Relaxed structures: Cu(111) on Na2O(110) (antifluorite structure)

The metal film is strained to fit the substrate, and the learned potential PET-MAD placed it. DFT then relaxed the substrate's upper half and the film's two nearest planes, with the rest of the film rigid.

The substrate's slab alone (40 Na and 20 O atoms), relaxed in r2SCAN+rVV10:
60
Lattice="3.8734 5.4779 0 -11.6203 5.4779 0 0 0 27.3916" pbc="T T F"
Na -1.938 1.254 5.5
Na -5.808 4.205 5.503
Na -1.935 4.205 5.503
Na 1.939 4.205 5.503
Na -9.685 6.731 5.5
Na -5.811 6.731 5.5
Na -1.938 6.731 5.5
Na -5.808 9.682 5.503
O -7.747 5.47 5.656
O -3.873 5.47 5.656
O 0 5.47 5.656
O -7.747 10.947 5.656
O -1.938 2.734 7.404
O -9.685 8.212 7.404
O -5.812 8.212 7.404
O -1.938 8.212 7.404
Na 0 1.364 7.475
Na -7.744 4.097 7.477
Na -3.871 4.097 7.477
Na 0.003 4.097 7.477
Na -7.747 6.842 7.475
Na -3.874 6.842 7.475
Na 0 6.842 7.475
Na -7.744 9.575 7.477
O 0 0 9.411
Na -1.937 1.37 9.411
Na -5.81 4.108 9.41
Na -1.937 4.108 9.41
Na 1.937 4.108 9.41
O -7.747 5.478 9.411
O -3.873 5.478 9.411
O 0 5.478 9.411
Na -9.684 6.847 9.411
Na -5.81 6.847 9.411
Na -1.937 6.847 9.411
Na -5.81 9.586 9.41
Na -0.003 1.373 11.343
Na -7.745 4.107 11.342
Na -3.871 4.107 11.342
Na 0.002 4.107 11.342
Na -7.75 6.851 11.343
Na -3.876 6.851 11.343
Na -0.003 6.851 11.343
Na -7.745 9.585 11.342
O -1.938 2.738 11.414
O 1.936 2.738 11.414
O -5.811 8.216 11.414
O -1.938 8.216 11.414
O -7.747 5.476 13.166
O -3.874 5.476 13.166
O 0 5.476 13.166
O 3.873 5.476 13.166
Na -1.938 1.256 13.319
Na -5.807 4.211 13.32
Na -1.934 4.211 13.32
Na 1.94 4.211 13.32
Na -9.684 6.734 13.319
Na -5.811 6.734 13.319
Na -1.938 6.734 13.319
Na -5.807 9.689 13.32

The strained film alone (60 Cu atoms), relaxed in r2SCAN+rVV10:
60
Lattice="3.8734 5.4779 0 -11.6203 5.4779 0 0 0 27.3916" pbc="T T F"
Cu -0.636 1.153 15.499
Cu -2.96 2.248 15.499
Cu 1.43 2.614 15.499
Cu -5.284 3.344 15.499
Cu -0.894 3.709 15.499
Cu -7.608 4.44 15.499
Cu -3.218 4.805 15.499
Cu 1.172 5.17 15.499
Cu -9.932 5.535 15.499
Cu -5.542 5.9 15.499
Cu -1.152 6.266 15.499
Cu -7.866 6.996 15.499
Cu -3.476 7.361 15.499
Cu -5.8 8.457 15.499
Cu -8.124 9.552 15.499
Cu 0.836 1.263 17.516
Cu -1.488 2.358 17.516
Cu -3.812 3.454 17.516
Cu 0.577 3.819 17.516
Cu -6.137 4.55 17.516
Cu -1.747 4.915 17.516
Cu 2.643 5.28 17.516
Cu -8.461 5.645 17.516
Cu -4.071 6.01 17.516
Cu 0.319 6.376 17.516
Cu -6.395 7.106 17.516
Cu -2.005 7.471 17.516
Cu -8.719 8.202 17.516
Cu -4.329 8.567 17.516
Cu -6.653 9.662 17.516
Cu -2.082 1.011 19.547
Cu -4.406 2.106 19.547
Cu -0.017 2.471 19.547
Cu -6.731 3.202 19.547
Cu -2.341 3.567 19.547
Cu 2.049 3.932 19.547
Cu -9.055 4.297 19.547
Cu -4.665 4.662 19.547
Cu -0.275 5.028 19.547
Cu -11.379 5.393 19.547
Cu -6.989 5.758 19.547
Cu -2.599 6.123 19.547
Cu -9.313 6.854 19.547
Cu -4.923 7.219 19.547
Cu -7.247 8.314 19.547
Cu -0.619 1.132 21.602
Cu -2.943 2.228 21.602
Cu 1.447 2.593 21.602
Cu -5.267 3.323 21.602
Cu -0.877 3.689 21.602
Cu -7.591 4.419 21.602
Cu -3.201 4.784 21.602
Cu 1.188 5.149 21.602
Cu -9.915 5.515 21.602
Cu -5.525 5.88 21.602
Cu -1.136 6.245 21.602
Cu -7.85 6.975 21.602
Cu -3.46 7.341 21.602
Cu -5.784 8.436 21.602
Cu -8.108 9.532 21.602
